Relaxed crystal structures

SrAu2BiSb (P21/m), relaxed in r2SCAN+rVV10:
{"group": "P2_1/m", "cell": {"a": 4.848, "b": 4.654, "c": 11.672, "beta": 90.45}, "sites": [["Sr", "2e", 0.2203, 0.25, 0.2329], ["Au", "2e", 0.2233, 0.25, 0.6555], ["Au", "2e", 0.826, 0.25, 0.0099], ["Bi", "2e", 0.7427, 0.25, 0.5009], ["Sb", "2e", 0.326, 0.25, 0.8778]]}

Y5Au2Bi (I4/mcm), relaxed in r2SCAN+rVV10:
{"group": "I4/mcm", "cell": {"a": 8.087, "c": 13.095}, "sites": [["Y", "4c", 0, 0, 0], ["Y", "16l", 0.1549, 0.6549, 0.1402], ["Au", "8h", 0.3624, 0.8624, 0], ["Bi", "4a", 0, 0, 0.25]]}

Th5Au2Bi (I4/mcm), relaxed in r2SCAN+rVV10:
{"group": "I4/mcm", "cell": {"a": 7.843, "c": 14.946}, "sites": [["Th", "4c", 0, 0, 0], ["Th", "16l", 0.1484, 0.6484, 0.1505], ["Au", "8h", 0.3627, 0.8627, 0], ["Bi", "4a", 0, 0, 0.25]]}

La5Au2Bi (I4/mcm), relaxed in r2SCAN+rVV10:
{"group": "I4/mcm", "cell": {"a": 8.485, "c": 13.76}, "sites": [["La", "4c", 0, 0, 0], ["La", "16l", 0.1554, 0.6554, 0.1428], ["Au", "8h", 0.3624, 0.8624, 0], ["Bi", "4a", 0, 0, 0.25]]}

La4YAu2Bi (I4/mcm), relaxed in r2SCAN+rVV10:
{"group": "I4/mcm", "cell": {"a": 8.507, "c": 13.313}, "sites": [["Y", "4c", 0, 0, 0], ["La", "16l", 0.1583, 0.6583, 0.1405], ["Au", "8h", 0.3601, 0.8601, 0], ["Bi", "4a", 0, 0, 0.25]]}

La4ScAu2Bi (I4/mcm), relaxed in r2SCAN+rVV10:
{"group": "I4/mcm", "cell": {"a": 8.381, "c": 13.381}, "sites": [["Sc", "4c", 0, 0, 0], ["La", "16l", 0.1604, 0.6604, 0.1389], ["Au", "8h", 0.3605, 0.8605, 0], ["Bi", "4a", 0, 0, 0.25]]}

La4Au2Bi (I-42d), relaxed in r2SCAN+rVV10:
{"group": "I-42d", "cell": {"a": 9.803, "c": 9.043}, "sites": [["La", "16e", 0.9339, 0.1775, 0.3209], ["Au", "8d", 0.6207, 0.25, 0.125], ["Bi", "4a", 0, 0, 0]]}

La4ThAu2Bi (I4/mcm), relaxed in r2SCAN+rVV10:
{"group": "I4/mcm", "cell": {"a": 8.072, "c": 15.035}, "sites": [["Th", "4c", 0, 0, 0], ["La", "16l", 0.1559, 0.6559, 0.1441], ["Au", "8h", 0.3627, 0.8627, 0], ["Bi", "4a", 0, 0, 0.25]]}

Pr4YAu2Bi (I4/mcm), relaxed in r2SCAN+rVV10:
{"group": "I4/mcm", "cell": {"a": 8.414, "c": 13.219}, "sites": [["Y", "4c", 0, 0, 0], ["Pr", "16l", 0.1577, 0.6577, 0.1402], ["Au", "8h", 0.3619, 0.8619, 0], ["Bi", "4a", 0, 0, 0.25]]}

La4YAu2Bi (P212121), relaxed in r2SCAN+rVV10:
{"group": "P2_12_12_1", "cell": {"a": 13.031, "b": 9.199, "c": 8.255}, "sites": [["La", "4a", 0.0756, 0.0544, 0.9324], ["Y", "4a", 0.0696, 0.4602, 0.9374], ["La", "4a", 0.2239, 0.2867, 0.5832], ["La", "4a", 0.2989, 0.2753, 0.0978], ["La", "4a", 0.5051, 0.2413, 0.7089], ["Bi", "4a", 0.1775, -0.0026, 0.3178], ["Au", "4a", 0.1618, 0.5075, 0.3013], ["Au", "4a", 0.9867, 0.2555, 0.672]]}

La4YAu2Bi (C2/m), relaxed in r2SCAN+rVV10:
{"group": "C2/m", "cell": {"a": 12.024, "b": 11.686, "c": 9.118, "beta": 131.2}, "sites": [["Y", "4i", 0.2903, 0, 0.2786], ["La", "4i", 0.9949, 0, 0.2905], ["La", "8j", 0.1415, 0.347, 0.2858], ["La", "4e", 0.25, 0.25, 0], ["Au", "4i", 0.3529, 0, -0.0006], ["Au", "4g", 0, 0.134, 0], ["Bi", "4h", 0, 0.2597, 0.5]]}
